Relaxed crystal structures

CaNb3O6 (P-62m), relaxed in r2SCAN:
{"group": "P-62m", "cell": {"a": 5.092, "c": 5.916}, "sites": [["Ca", "1a", 0, 0, 0], ["Nb", "3g", 0.6542, 0, 0.5], ["O", "6i", 0.3224, 0, 0.2893]]}

CaNb3O6 (P-62m), relaxed in r2SCAN:
{"group": "P-62m", "cell": {"a": 5.073, "c": 6.051}, "sites": [["Ca", "1a", 0, 0, 0], ["Nb", "1b", 0, 0, 0.5], ["Nb", "2d", "1/3", "2/3", 0.5], ["O", "6i", 0.3269, 0, 0.2928]]}

CaRuGe (Pnma), relaxed in r2SCAN:
{"group": "Pnma", "cell": {"a": 7.343, "b": 4.366, "c": 7.026}, "sites": [["Ca", "4c", -0.0125, 0.25, 0.6798], ["Ru", "4c", 0.1439, 0.25, 0.0681], ["Ge", "4c", 0.3076, 0.25, 0.3908]]}

CaRuGe (P4/nmm), relaxed in PBEsol:
{"group": "P4/nmm", "origin": 2, "cell": {"a": 4.279, "c": 6.621}, "sites": [["Ru", "2a", 0.75, 0.25, 0], ["Ge", "2c", 0.25, 0.25, 0.1868], ["Ca", "2c", 0.25, 0.25, 0.6852]]}
